Relaxed point defects in CaAl2Ge2O8 (P-3)

Each is one defect in a periodic cell, named by the atoms that it adds and removes. Nearby atoms may have rearranged, and its site needn't be the most stable one. Unless it was free, the lattice is the bulk crystal's, which may come from another functional.

O in place of one Al atom (Al15Ca8Ge16O65, charge -1), loosely relaxed in r2SCAN:
104
Lattice="-5.2332 -9.0642 0 -10.4664 0 0 0 0 -14.992" pbc="T T T"
Ca -2.662 -4.607 -14.935
Ca -7.692 -4.48 -14.926
Ca -5.207 -0.011 -14.946
O -14.543 -7.472 -14.057
O -9.356 -7.33 -13.655
O -12.004 -6.213 -13.617
O -9.672 -4.538 -13.594
O -4.351 -4.349 -13.597
O -11.996 -2.836 -13.635
O -9.379 -1.678 -13.581
O -6.809 -2.803 -13.538
O -4.211 -1.544 -13.507
O -1.85 -0.045 -13.546
O -12.24 -9.029 -13.444
O -6.783 -6.227 -13.25
Ge -13.14 -7.497 -13.084
Al -10.389 -6.042 -13.002
Ge -10.362 -3.019 -12.97
Al -2.552 -1.568 -12.956
Ge -7.822 -7.675 -12.858
Ge -5.132 -3.001 -12.911
Al -7.75 -1.458 -12.901
O -5.636 -6.422 -12.383
O -13.402 -7.385 -11.355
O -10.402 -6.148 -11.297
O -7.938 -7.79 -11.162
O -5.9 -5.518 -11.23
O -10.363 -3.128 -11.248
O -5.244 -2.745 -11.188
O -2.456 -1.666 -11.247
O -7.926 -1.439 -11.202
Al -13.191 -7.522 -9.677
Ge -10.509 -6.06 -9.595
Ge -5.364 -5.988 -9.566
Al -10.476 -3.025 -9.563
Al -7.915 -7.608 -9.486
Al -5.278 -2.969 -9.517
Ge -2.635 -1.558 -9.55
Ge -7.889 -1.476 -9.499
O -11.556 -7.369 -8.996
O -3.693 -6.166 -9.03
O -13.811 -9.003 -8.916
O -6.249 -7.385 -8.929
O -8.886 -6.27 -8.877
O -11.155 -4.541 -8.939
O -5.967 -4.474 -8.867
O -3.631 -2.867 -8.869
O -11.457 -1.722 -8.879
O -3.315 -0.062 -8.856
O -8.868 -2.815 -8.849
O -6.259 -1.666 -8.817
Ca -10.517 -9.037 -7.505
Ca -2.633 -4.551 -7.525
Ca -7.918 -4.528 -7.49
Ca -0.02 -0.027 -7.505
O -9.521 -7.376 -6.093
O -4.276 -7.375 -6.145
O -12.121 -6.249 -6.115
O -6.896 -6.232 -6.136
O -4.577 -4.551 -6.129
O -9.846 -4.545 -6.093
O -6.896 -2.88 -6.099
O -1.68 -2.853 -6.082
O -9.515 -1.698 -6.075
O -4.285 -1.679 -6.098
O -7.224 -0.042 -6.138
O -1.972 -0.004 -6.108
Ge -13.107 -7.587 -5.478
Al -5.255 -6.053 -5.491
Ge -5.243 -3.038 -5.463
Al -7.864 -1.544 -5.46
Al -2.646 -1.507 -5.455
Ge -7.87 -7.555 -5.45
Al -10.496 -6.054 -5.437
Ge -10.501 -3.03 -5.426
O -13.076 -7.678 -3.773
O -5.295 -6.102 -3.801
O -5.152 -3.071 -3.754
O -7.79 -1.625 -3.772
O -2.594 -1.451 -3.763
O -7.901 -7.527 -3.74
O -10.514 -6.035 -3.744
O -10.467 -3.042 -3.717
Al -13.047 -7.568 -2.062
Ge -5.2 -6.045 -2.077
Ge -7.807 -1.539 -2.055
Al -7.83 -7.532 -2.036
Ge -10.443 -6.031 -2.019
Al -10.433 -3.035 -2.01
Al -5.172 -3.024 -2.046
Ge -2.572 -1.494 -2.041
O -13.977 -6.158 -1.588
O -8.473 -0.022 -1.451
O -8.472 -9.043 -1.391
O -11.408 -7.397 -1.419
O -6.196 -7.352 -1.406
O -8.782 -6.186 -1.404
O -11.108 -4.526 -1.372
O -5.866 -4.526 -1.444
O -8.781 -2.874 -1.395
O -3.544 -2.83 -1.414
O -11.387 -1.675 -1.433
O -6.156 -1.7 -1.42
Ca -10.411 -0.007 0

O in place of one Al atom (Al15Ca8Ge16O65, charge -3), loosely relaxed in r2SCAN:
104
Lattice="-5.2332 -9.0642 0 -10.4664 0 0 0 0 -14.992" pbc="T T T"
Ca -10.412 -9.049 -14.859
Ca -5.316 -8.842 -14.892
Ca -13.14 -4.639 -14.885
Ca -7.684 -4.592 -14.876
O -6.87 -6.697 -14.519
O -14.534 -7.433 -13.873
O -4.533 -4.376 -13.855
O -12.001 -6.199 -13.559
O -9.746 -4.496 -13.591
O -12.097 -2.839 -13.561
O -6.88 -2.799 -13.576
O -9.461 -1.63 -13.599
O -12.265 -9.036 -13.49
O -9.417 -7.369 -13.53
O -4.273 -1.604 -13.461
O -1.872 -0.053 -13.405
O -6.92 -5.956 -13.128
Ge -13.099 -7.499 -12.971
Ge -5.213 -3.097 -12.97
Ge -10.427 -2.975 -12.971
Al -7.809 -1.449 -12.968
Ge -7.745 -7.541 -12.879
Al -10.38 -6.021 -12.946
Al -2.628 -1.541 -12.873
O -7.893 -1.501 -11.258
O -7.971 -7.742 -11.154
O -12.954 -7.524 -11.236
O -5.176 -6.177 -11.23
O -10.371 -5.904 -11.241
O -10.428 -2.957 -11.239
O -5.282 -3.024 -11.229
O -2.605 -1.681 -11.17
Al -13.095 -7.51 -9.559
Ge -5.227 -6.074 -9.563
Al -10.465 -3.009 -9.553
Ge -7.84 -1.495 -9.561
Al -7.818 -7.574 -9.483
Ge -10.436 -6.04 -9.545
Al -5.248 -3.077 -9.546
Ge -2.639 -1.531 -9.478
O -13.721 -9.042 -8.892
O -11.435 -7.363 -8.9
O -8.807 -6.233 -8.855
O -11.107 -4.52 -8.883
O -8.836 -2.813 -8.878
O -6.205 -1.712 -8.892
O -6.226 -7.38 -8.757
O -14.047 -6.247 -8.775
O -5.9 -4.545 -8.819
O -3.632 -2.857 -8.825
O -11.448 -1.715 -8.838
O -3.279 -0.014 -8.805
Ca -15.671 -9.062 -7.515
Ca -13.079 -4.542 -7.519
Ca -7.841 -4.511 -7.526
Ca -5.269 -0.006 -7.523
O -7.159 -9.047 -6.078
O -9.524 -7.363 -6.137
O -4.283 -7.384 -6.084
O -12.131 -6.223 -6.086
O -6.905 -6.183 -6.088
O -9.814 -4.532 -6.079
O -4.552 -4.504 -6.122
O -6.859 -2.827 -6.08
O -1.647 -2.833 -6.053
O -9.481 -1.693 -6.053
O -4.238 -1.642 -6.069
O -7.203 -0.011 -6.087
Ge -7.878 -7.537 -5.475
Al -10.489 -6.045 -5.455
Al -5.243 -6.015 -5.518
Ge -13.106 -7.559 -5.432
Ge -10.468 -3.023 -5.4
Ge -5.206 -2.999 -5.439
Al -7.841 -1.518 -5.413
Al -2.599 -1.481 -5.422
O -8.029 -7.548 -3.772
O -10.541 -6.015 -3.771
O -5.209 -5.936 -3.84
O -13.082 -7.623 -3.725
O -10.445 -3.019 -3.688
O -5.164 -2.949 -3.731
O -7.808 -1.557 -3.725
O -2.545 -1.459 -3.732
Al -7.86 -7.544 -2.065
Ge -5.219 -6.035 -2.116
Al -13.089 -7.589 -2.011
Ge -10.487 -6.041 -2.046
Al -10.428 -3.034 -1.97
Al -5.187 -3.014 -2.019
Ge -7.819 -1.542 -1.993
Ge -2.554 -1.505 -2.003
O -6.143 -7.485 -1.722
O -14.029 -6.189 -1.527
O -8.833 -6.215 -1.463
O -5.924 -4.528 -1.521
O -8.462 -9.052 -1.369
O -11.44 -7.4 -1.414
O -11.149 -4.534 -1.398
O -8.772 -2.906 -1.39
O -3.544 -2.847 -1.418
O -11.382 -1.685 -1.367
O -6.155 -1.68 -1.389
O -8.509 -0.031 -1.399

O in place of one Al atom (Al15Ca8Ge16O65, charge -5), loosely relaxed in r2SCAN:
104
Lattice="-5.2332 -9.0642 0 -10.4664 0 0 0 0 -14.992" pbc="T T T"
Ca -7.767 -4.551 -14.932
Ca -13.106 -4.731 -14.778
Ca -4.85 -0.078 -14.803
Ca -5.301 -8.735 -14.686
O -13.74 -7.244 -14.626
O -4.641 -4.612 -13.912
O -9.81 -4.267 -13.76
O -2.343 -0.169 -13.802
O -6.914 -0.124 -13.743
O -6.939 -2.905 -13.649
O -9.484 -1.498 -13.577
O -11.635 -6.075 -13.517
O -1.72 -2.85 -13.506
O -4.42 -1.849 -13.405
O -9.548 -7.669 -13.273
Ge -12.615 -7.52 -13.259
O -5.881 -7.495 -13.065
O -8.01 -5.798 -13.147
Al -7.778 -1.482 -13.079
Al -9.866 -5.943 -12.971
Ge -5.322 -3.335 -13.004
Ge -10.488 -2.865 -12.991
Ge -7.621 -7.552 -12.86
Al -2.781 -1.569 -12.901
O -12.715 -7.778 -11.525
O -7.7 -1.696 -11.374
O -10.184 -5.54 -11.262
O -5.329 -3.469 -11.253
O -10.491 -2.674 -11.257
O -2.785 -1.659 -11.172
O -7.892 -7.819 -11.102
O -4.271 -6.479 -10.717
Al -13.337 -7.378 -9.929
Ge -7.836 -1.467 -9.703
Ge -10.489 -5.961 -9.647
Al -5.26 -3.115 -9.605
Al -10.495 -2.926 -9.589
Al -7.912 -7.603 -9.457
Ge -2.693 -1.524 -9.476
Ge -5.151 -6.126 -9.276
O -13.752 -8.999 -9.134
O -11.632 -7.204 -9.111
O -6.202 -1.714 -8.986
O -11.116 -4.437 -8.899
O -3.647 -2.918 -8.859
O -8.846 -2.748 -8.934
O -8.925 -6.286 -8.808
O -5.95 -4.582 -8.84
O -1.025 -1.644 -8.84
O -3.385 -0.039 -8.765
O -6.309 -7.386 -8.737
O -14.125 -6.43 -8.315
Ca -10.669 -8.938 -7.619
Ca -7.943 -4.504 -7.572
Ca -15.542 -8.979 -7.531
Ca -13.024 -4.632 -7.477
O -7.143 -9.039 -6.169
O -6.885 -6.168 -6.19
O -4.271 -1.612 -6.183
O -9.521 -7.39 -6.095
O -9.867 -4.582 -6.067
O -4.553 -4.492 -6.124
O -6.888 -2.822 -6.132
O -1.678 -2.847 -6.117
O -9.513 -1.738 -6.104
O -12.501 -9.046 -5.998
O -12.163 -6.267 -5.885
O -4.327 -7.448 -5.782
Ge -7.832 -7.529 -5.532
Al -5.263 -5.989 -5.482
Ge -5.221 -2.962 -5.505
Al -2.626 -1.465 -5.538
Al -10.489 -6.091 -5.362
Ge -10.518 -3.044 -5.427
Al -7.884 -1.533 -5.429
Ge -13.131 -7.586 -5.122
O -7.732 -7.474 -3.825
O -5.411 -5.756 -3.826
O -5.17 -2.788 -3.804
O -7.966 -1.632 -3.753
O -2.519 -1.459 -3.848
O -10.387 -6.189 -3.684
O -10.532 -3.137 -3.723
O -13.025 -7.685 -3.424
Al -7.806 -7.448 -2.112
Ge -5.235 -5.835 -2.108
Al -5.257 -2.855 -2.08
Ge -2.562 -1.461 -2.109
Ge -10.52 -6.1 -1.953
Al -10.471 -3.053 -1.994
Ge -7.925 -1.467 -2.019
O -3.536 -5.903 -1.729
O -8.466 -8.975 -1.595
O -6.001 -4.343 -1.552
Al -13.209 -7.505 -1.49
O -6.192 -7.184 -1.456
O -11.413 -1.679 -1.453
O -6.241 -1.54 -1.481
O -8.83 -6.209 -1.401
O -11.192 -4.552 -1.434
O -8.821 -2.889 -1.428
O -3.628 -2.7 -1.447
O -8.735 -0.046 -1.412
O -11.436 -7.412 -1.238

O in place of one Al atom (Al15Ca8Ge16O65, charge +2, atomic moments summing to 0.9 μB), loosely relaxed in r2SCAN:
104
Lattice="-5.2332 -9.0642 0 -10.4664 0 0 0 0 -14.992" pbc="T T T"
O -4.97 -4.643 -13.799
O -14.743 -7.434 -13.744
O -6.812 -6.06 -13.715
O -7.19 -9.036 -13.583
O -9.789 -4.488 -13.574
O -1.682 -2.829 -13.6
O -7.004 -2.733 -13.575
O -4.304 -1.778 -13.622
O -9.344 -7.262 -13.547
O -12.111 -6.099 -13.515
O -9.556 -1.591 -13.54
O -12.4 -8.919 -13.406
O -5.535 -5.723 -13.088
Ge -13.176 -7.387 -12.986
Ge -10.498 -2.98 -12.955
Al -2.658 -1.503 -12.983
Ge -7.728 -7.52 -12.876
Al -10.425 -5.994 -12.923
Ge -5.391 -2.988 -12.947
Al -7.935 -1.383 -12.906
O -5.154 -3.36 -11.306
O -2.717 -1.349 -11.294
O -7.44 -7.231 -11.209
O -10.563 -6.275 -11.247
O -10.511 -3.086 -11.243
O -7.769 -1.368 -11.218
O -13.54 -7.126 -11.126
O -4.578 -7.023 -11.031
Al -5.2 -3.129 -9.599
Ge -2.623 -1.511 -9.579
Al -7.799 -7.542 -9.53
Ge -10.455 -6.087 -9.533
Al -10.487 -3.063 -9.542
Ge -7.838 -1.569 -9.509
Al -13.066 -7.59 -9.357
Ge -5.106 -6.23 -9.407
O -5.863 -4.684 -9.065
O -8.524 -9.043 -8.972
O -3.574 -2.886 -8.978
O -11.397 -7.48 -8.94
O -8.802 -6.227 -8.927
O -11.151 -4.581 -8.922
O -8.833 -2.909 -8.936
O -6.178 -1.82 -8.94
O -11.451 -1.716 -8.935
O -8.512 -0.049 -8.876
O -6.196 -7.454 -8.789
O -13.975 -6.263 -8.665
Ca -7.831 -4.567 -7.478
Ca -5.186 -0.07 -7.476
Ca -13.046 -4.478 -7.422
Ca -10.483 -0.09 -7.416
O -14.74 -7.435 -6.062
O -9.502 -7.399 -6.115
O -12.108 -6.238 -6.119
O -6.874 -6.24 -6.099
O -9.796 -4.568 -6.129
O -4.581 -4.58 -6.128
O -6.859 -2.857 -6.121
O -12.069 -2.824 -6.1
O -4.217 -1.754 -6.139
O -9.439 -1.732 -6.129
O -7.163 -0.014 -6.127
O -1.968 -0.019 -6.101
Ge -13.075 -7.575 -5.454
Ge -7.861 -7.567 -5.451
Al -10.472 -6.068 -5.475
Al -5.235 -6.082 -5.454
Ge -5.22 -3.059 -5.466
Ge -10.426 -3.047 -5.467
Al -7.815 -1.521 -5.473
Al -2.607 -1.527 -5.45
O -10.468 -6.029 -3.775
O -5.238 -6.043 -3.759
O -10.436 -3.012 -3.758
O -5.223 -3.006 -3.756
O -7.834 -1.48 -3.775
O -2.649 -1.511 -3.757
O -13.029 -7.557 -3.739
O -7.87 -7.565 -3.738
Ge -10.461 -6.004 -2.069
Al -10.477 -2.96 -2.074
Al -5.259 -2.98 -2.063
Ge -7.847 -1.425 -2.069
Al -13.093 -7.48 -2.049
Al -7.857 -7.524 -2.046
Ge -5.262 -5.992 -2.049
Ge -2.659 -1.48 -2.05
O -13.73 -8.987 -1.379
O -8.532 -9.025 -1.379
O -11.469 -7.287 -1.352
O -6.229 -7.33 -1.388
O -8.825 -6.189 -1.403
O -3.599 -6.142 -1.426
O -11.094 -4.477 -1.407
O -5.96 -4.474 -1.441
O -3.631 -2.815 -1.384
O -8.864 -2.722 -1.4
O -1.016 -1.675 -1.41
O -6.211 -1.638 -1.396
Ca -5.28 -9.062 -0.095
Ca -13.02 -4.495 -0.12
Ca -7.939 -4.394 -0.137
Ca -10.468 -8.998 -0.029

O in place of one Al atom (Al15Ca8Ge16O65, charge -2, atomic moments summing to 0.9 μB), loosely relaxed in r2SCAN:
104
Lattice="-5.2332 -9.0642 0 -10.4664 0 0 0 0 -14.992" pbc="T T T"
Ca -10.409 -9.028 -14.893
Ca -5.266 -8.916 -14.905
Ca -13.106 -4.579 -14.921
Ca -7.711 -4.469 -14.943
O -6.682 -6.457 -14.295
O -14.561 -7.449 -13.877
O -4.493 -4.376 -13.841
O -11.996 -6.17 -13.578
O -9.728 -4.476 -13.588
O -12.067 -2.782 -13.588
O -6.849 -2.764 -13.612
O -9.434 -1.622 -13.604
O -12.253 -9.01 -13.507
O -9.386 -7.331 -13.522
O -4.254 -1.567 -13.465
O -7.112 -9.054 -13.378
Ge -13.098 -7.475 -13.01
O -7.004 -5.959 -12.971
Ge -5.185 -3.069 -13.003
Ge -10.411 -2.956 -12.968
Al -7.783 -1.426 -12.973
Al -10.385 -5.991 -12.942
Al -2.61 -1.52 -12.867
Ge -7.817 -7.582 -12.716
O -12.957 -7.461 -11.273
O -5.271 -6.439 -11.305
O -5.277 -3.107 -11.265
O -7.889 -1.505 -11.267
O -10.29 -5.917 -11.235
O -10.458 -2.953 -11.241
O -2.625 -1.66 -11.165
O -8.06 -7.793 -11.03
Al -13.112 -7.537 -9.597
Ge -5.296 -6.132 -9.619
Al -5.263 -3.097 -9.58
Al -10.482 -3.028 -9.552
Ge -7.854 -1.521 -9.567
Ge -10.46 -6.058 -9.541
Ge -2.657 -1.57 -9.462
Al -7.886 -7.624 -9.356
O -13.741 -9.058 -8.922
O -11.47 -7.378 -8.912
O -3.639 -6.249 -8.903
O -5.96 -4.597 -8.95
O -11.139 -4.538 -8.9
O -3.652 -2.914 -8.852
O -8.849 -2.838 -8.889
O -6.216 -1.746 -8.908
O -6.255 -7.409 -8.756
O -8.861 -6.267 -8.78
O -11.466 -1.742 -8.829
O -3.308 -0.083 -8.734
Ca -13.098 -4.582 -7.529
Ca -7.851 -4.527 -7.515
Ca -10.44 -0.031 -7.502
Ca -5.303 -0.03 -7.499
O -4.583 -4.533 -6.162
O -7.156 -9.061 -6.077
O -9.529 -7.409 -6.086
O -4.274 -7.388 -6.113
O -12.121 -6.247 -6.093
O -6.907 -6.209 -6.104
O -9.812 -4.558 -6.075
O -6.864 -2.849 -6.092
O -9.492 -1.718 -6.063
O -4.236 -1.671 -6.103
O -7.221 -0.033 -6.102
O -1.662 -2.868 -6.044
Ge -7.869 -7.557 -5.456
Al -5.25 -6.04 -5.521
Ge -5.207 -3.02 -5.468
Ge -13.106 -7.576 -5.442
Al -10.483 -6.068 -5.44
Ge -10.477 -3.048 -5.407
Al -7.852 -1.54 -5.429
Al -2.606 -1.499 -5.435
O -5.192 -5.99 -3.837
O -5.094 -2.967 -3.762
O -13.08 -7.668 -3.736
O -7.949 -7.479 -3.749
O -10.557 -6.018 -3.747
O -10.441 -3.026 -3.695
O -7.79 -1.593 -3.74
O -2.543 -1.396 -3.743
Ge -5.19 -5.999 -2.111
Al -5.172 -2.982 -2.052
Al -13.061 -7.549 -2.025
Al -7.826 -7.51 -2.048
Ge -10.454 -6.013 -2.024
Al -10.421 -3.001 -1.985
Ge -7.805 -1.498 -2.017
Ge -2.553 -1.469 -2.019
O -6.142 -7.391 -1.577
O -13.991 -6.141 -1.542
O -5.915 -4.488 -1.542
O -13.726 -9.057 -1.406
O -8.445 -9.016 -1.362
O -11.416 -7.369 -1.4
O -8.795 -6.177 -1.419
O -11.106 -4.501 -1.375
O -8.77 -2.847 -1.385
O -3.539 -2.806 -1.419
O -11.375 -1.649 -1.389
O -6.139 -1.649 -1.416

O in place of one Al atom (Al15Ca8Ge16O65, charge -4, atomic moments summing to 0.8 μB), loosely relaxed in r2SCAN:
104
Lattice="-5.2332 -9.0642 0 -10.4664 0 0 0 0 -14.992" pbc="T T T"
Ca -7.745 -4.518 -14.937
Ca -4.966 -0.069 -14.874
Ca -5.214 -8.845 -14.849
Ca -13.096 -4.7 -14.815
O -13.794 -7.267 -14.65
O -4.603 -4.627 -13.837
O -9.775 -4.286 -13.752
O -6.878 -2.871 -13.654
O -6.928 -0.111 -13.723
O -11.604 -6.119 -13.603
O -9.46 -1.514 -13.587
O -2.077 -0.123 -13.624
O -1.688 -2.849 -13.522
O -4.322 -1.809 -13.49
O -9.494 -7.709 -13.294
Ge -12.66 -7.502 -13.287
O -5.855 -7.569 -13.094
O -7.954 -5.809 -13.146
Al -7.763 -1.484 -13.056
Al -9.869 -5.959 -12.998
Ge -5.254 -3.274 -13.014
Ge -10.461 -2.88 -12.99
Al -2.711 -1.566 -12.876
Ge -7.689 -7.543 -12.804
O -12.764 -7.698 -11.554
O -7.72 -1.682 -11.355
O -10.185 -5.615 -11.291
O -5.266 -3.364 -11.267
O -10.495 -2.693 -11.261
O -2.79 -1.618 -11.164
O -7.766 -7.756 -11.055
O -4.456 -6.642 -10.758
Al -13.404 -7.374 -9.947
Ge -10.528 -5.985 -9.665
Ge -7.866 -1.459 -9.678
Al -5.285 -3.096 -9.6
Al -10.512 -2.938 -9.588
Ge -2.714 -1.53 -9.46
Al -7.92 -7.592 -9.402
Ge -5.206 -6.135 -9.29
O -13.804 -8.992 -9.139
O -11.662 -7.24 -9.149
O -6.23 -1.703 -8.975
O -5.998 -4.577 -8.897
O -11.151 -4.455 -8.938
O -8.87 -2.752 -8.928
O -8.971 -6.291 -8.808
O -3.674 -2.912 -8.849
O -1.046 -1.662 -8.836
O -3.405 -0.036 -8.774
O -6.343 -7.362 -8.637
O -14.103 -6.34 -8.431
Ca -10.685 -8.926 -7.614
Ca -7.967 -4.511 -7.564
Ca -15.59 -9.021 -7.512
Ca -13.033 -4.602 -7.471
O -4.282 -1.607 -6.162
O -7.166 -9.03 -6.137
O -9.542 -7.387 -6.075
O -6.932 -6.151 -6.142
O -9.89 -4.567 -6.064
O -4.58 -4.501 -6.137
O -6.894 -2.823 -6.145
O -1.695 -2.831 -6.084
O -9.525 -1.731 -6.092
O -12.519 -9.043 -6.019
O -12.174 -6.259 -5.9
O -4.337 -7.425 -5.842
Ge -7.861 -7.525 -5.492
Al -5.291 -5.989 -5.485
Ge -5.232 -2.967 -5.512
Al -2.645 -1.455 -5.5
Al -10.507 -6.079 -5.362
Ge -10.529 -3.034 -5.41
Al -7.887 -1.533 -5.447
Ge -13.151 -7.578 -5.164
O -7.792 -7.512 -3.779
O -5.441 -5.808 -3.821
O -5.146 -2.846 -3.806
O -7.92 -1.663 -3.77
O -2.537 -1.427 -3.806
O -10.401 -6.135 -3.679
O -10.535 -3.09 -3.703
O -13.054 -7.692 -3.462
Al -7.798 -7.461 -2.07
Ge -5.227 -5.846 -2.112
Al -5.219 -2.877 -2.089
Ge -2.541 -1.465 -2.074
Ge -10.506 -6.081 -1.951
Al -10.446 -3.044 -1.981
Ge -7.883 -1.485 -2.047
O -3.521 -5.897 -1.746
Al -13.197 -7.501 -1.57
O -8.41 -8.989 -1.472
O -5.967 -4.353 -1.523
O -6.202 -1.551 -1.492
O -6.172 -7.195 -1.427
O -8.827 -6.217 -1.368
O -11.169 -4.537 -1.406
O -8.792 -2.884 -1.42
O -3.593 -2.73 -1.436
O -11.381 -1.664 -1.416
O -8.688 -0.059 -1.438
O -11.436 -7.41 -1.27

O in place of one Ge atom (Al16Ca8Ge15O65, charge +2), loosely relaxed in r2SCAN:
104
Lattice="-5.2332 -9.0642 0 -10.4664 0 0 0 0 -14.992" pbc="T T T"
O -4.594 -4.408 -13.951
O -6.937 -2.751 -13.704
O -1.693 -2.766 -13.591
O -4.311 -1.537 -13.559
O -12.448 -8.965 -13.524
O -7.159 -8.988 -13.534
O -9.429 -7.299 -13.509
O -4.306 -7.237 -13.543
O -12.105 -6.142 -13.497
O -6.861 -6.059 -13.524
O -9.819 -4.479 -13.539
O -9.534 -1.591 -13.513
Ge -5.266 -2.956 -13.261
Al -5.192 -5.817 -13.072
Al -7.875 -1.437 -12.968
Ge -13.128 -7.455 -12.903
Ge -7.774 -7.451 -12.894
Al -10.451 -5.995 -12.89
Ge -10.513 -2.96 -12.948
Al -2.636 -1.424 -12.95
O -5.304 -3.618 -11.466
O -4.837 -5.05 -11.432
O -7.589 -1.603 -11.29
O -2.886 -1.478 -11.258
O -13.405 -7.405 -11.193
O -7.451 -7.401 -11.187
O -10.414 -6.197 -11.195
O -10.58 -2.976 -11.231
Al -5.092 -3.396 -9.663
Ge -7.784 -1.743 -9.587
Ge -2.608 -1.539 -9.563
Al -13.213 -7.716 -9.549
Al -7.832 -7.5 -9.539
Ge -10.543 -6.104 -9.487
Al -10.505 -3.087 -9.54
O -5.234 -6.288 -9.312
O -8.833 -3.026 -8.975
O -3.516 -2.999 -9.034
O -6.146 -2.153 -8.998
O -8.42 -9.044 -8.902
O -11.614 -7.399 -8.881
O -11.211 -4.576 -8.901
O -11.437 -1.718 -8.909
O -8.444 -0.222 -8.925
O -8.887 -6.287 -8.84
O -5.752 -4.926 -8.844
O -6.12 -7.285 -8.72
O -3.923 -6.467 -8.705
Ca -5.227 -0.075 -7.47
Ca -7.896 -4.591 -7.398
Ca -13.051 -4.522 -7.382
Ca -10.392 -0.146 -7.385
O -4.202 -1.767 -6.159
O -14.737 -7.461 -6.052
O -9.503 -7.453 -6.097
O -12.114 -6.287 -6.121
O -6.878 -6.266 -6.1
O -9.827 -4.609 -6.109
O -4.558 -4.595 -6.1
O -12.075 -2.868 -6.076
O -6.849 -2.893 -6.083
O -9.425 -1.797 -6.106
O -7.177 -0.061 -6.1
O -1.928 -0.042 -6.105
Al -10.48 -6.12 -5.462
Al -5.237 -6.101 -5.452
Ge -13.08 -7.615 -5.429
Ge -7.848 -7.603 -5.444
Ge -10.437 -3.088 -5.421
Ge -5.198 -3.069 -5.448
Al -7.812 -1.568 -5.415
Al -2.595 -1.541 -5.442
O -10.49 -6.046 -3.773
O -5.248 -6.037 -3.76
O -2.578 -1.511 -3.75
O -13.047 -7.563 -3.722
O -7.858 -7.572 -3.735
O -10.388 -3.037 -3.719
O -5.163 -2.959 -3.745
O -7.833 -1.495 -3.724
Ge -10.473 -5.996 -2.065
Al -13.11 -7.492 -2.029
Al -7.851 -7.533 -2.039
Ge -5.267 -5.98 -2.048
Al -5.233 -2.966 -2.046
Al -10.436 -2.949 -2.027
Ge -2.62 -1.48 -2.035
Ge -7.826 -1.444 -2.009
O -5.975 -4.46 -1.463
O -13.741 -9 -1.36
O -8.516 -9.031 -1.379
O -11.49 -7.268 -1.356
O -6.234 -7.309 -1.366
O -8.843 -6.219 -1.403
O -3.618 -6.158 -1.406
O -11.075 -4.467 -1.397
O -3.601 -2.808 -1.375
O -6.169 -1.612 -1.384
O -0.97 -1.643 -1.388
O -8.822 -2.756 -1.343
Ca -12.989 -4.5 -0.089
Ca -7.923 -4.518 -0.066
Ca -5.246 -8.998 -0.012
Ca -10.474 -8.909 -0.026

O in place of one Ge atom (Al16Ca8Ge15O65, charge -2), loosely relaxed in r2SCAN:
104
Lattice="-5.2332 -9.0642 0 -10.4664 0 0 0 0 -14.992" pbc="T T T"
Ca -10.451 -9.044 -14.969
Ca -7.891 -4.566 -14.955
Ca -13.009 -4.539 -14.989
O -7.207 -0.089 -13.704
O -7.156 -9.005 -13.604
O -12.066 -6.301 -13.62
O -9.845 -4.56 -13.565
O -4.51 -4.522 -13.63
O -6.862 -2.888 -13.641
O -1.647 -2.802 -13.641
O -9.491 -1.759 -13.647
O -4.265 -1.69 -13.63
O -14.731 -7.451 -13.538
O -9.405 -7.374 -13.428
O -6.782 -6.156 -13.441
Ge -13.05 -7.64 -12.98
Al -7.852 -1.576 -12.991
Al -2.621 -1.461 -13.024
Al -10.467 -6.069 -12.876
Al -5.104 -6.026 -12.902
Ge -10.497 -3.031 -12.916
Ge -5.223 -3.035 -12.946
Ge -7.741 -7.523 -12.789
O -2.646 -1.31 -11.353
O -12.8 -7.881 -11.311
O -4.393 -5.68 -11.328
O -8.034 -1.657 -11.312
O -10.544 -6.017 -11.2
O -10.636 -3.037 -11.217
O -5.37 -2.985 -11.244
O -7.443 -7.411 -11.097
O -4.67 -6.482 -10.143
Al -13.062 -7.67 -9.645
Ge -7.905 -1.569 -9.586
Ge -2.599 -1.317 -9.632
Ge -10.59 -5.96 -9.47
Al -10.544 -2.984 -9.493
Al -5.212 -2.997 -9.511
Al -7.793 -7.391 -9.371
O -14.007 -6.236 -9.256
O -8.643 -8.932 -9.03
O -3.538 -2.659 -9.033
O -6.228 -1.581 -9.033
O -0.95 -1.521 -8.994
O -8.572 -0.035 -8.964
O -11.514 -7.354 -8.856
O -8.931 -6.101 -8.929
O -11.321 -4.454 -8.891
O -8.869 -2.901 -8.925
O -5.517 -4.254 -8.424
O -6.531 -7.228 -8.266
Ca -3.189 -4.508 -7.707
Ca -5.309 -8.866 -7.551
Ca -7.465 -4.812 -7.612
Ca -5.248 -0.008 -7.553
O -9.763 -4.537 -6.18
O -1.706 -2.876 -6.192
O -9.554 -1.646 -6.157
O -12.436 -9.06 -6.107
O -9.48 -7.404 -6.093
O -12.088 -6.202 -6.122
O -6.948 -2.852 -6.074
O -4.319 -1.721 -6.078
O -4.245 -7.329 -6.021
O -1.967 -0.057 -6.012
O -4.538 -4.552 -5.779
O -6.916 -6.15 -5.715
Ge -10.505 -3.041 -5.607
Al -10.437 -6.02 -5.536
Al -2.656 -1.582 -5.479
Al -7.925 -1.503 -5.516
Ge -7.861 -7.602 -5.384
Ge -13.043 -7.524 -5.449
Ge -5.327 -3.02 -5.394
Al -5.229 -6.073 -5.267
O -10.518 -3.026 -3.865
O -10.318 -6.035 -3.815
O -2.765 -1.713 -3.772
O -7.943 -1.382 -3.802
O -7.895 -7.788 -3.657
O -12.948 -7.456 -3.724
O -5.47 -3.015 -3.668
O -5.153 -6.262 -3.574
Al -10.462 -3.048 -2.176
Ge -10.448 -6.078 -2.111
Ge -2.644 -1.579 -2.073
Ge -7.858 -1.508 -2.097
Al -13.085 -7.557 -2.038
Al -7.855 -7.625 -1.977
Al -5.276 -3.041 -1.989
Ge -5.237 -6.087 -1.883
O -11.116 -4.549 -1.485
O -8.828 -2.879 -1.496
O -11.439 -1.734 -1.482
O -11.431 -7.391 -1.418
O -8.837 -6.286 -1.367
O -3.62 -2.906 -1.384
O -6.233 -1.676 -1.384
O -8.543 0 -1.429
O -14.042 -6.27 -1.269
O -5.924 -4.551 -1.32
O -3.277 -0.082 -1.346
O -6.256 -7.398 -1.248
Ca -10.463 -0.072 0.001
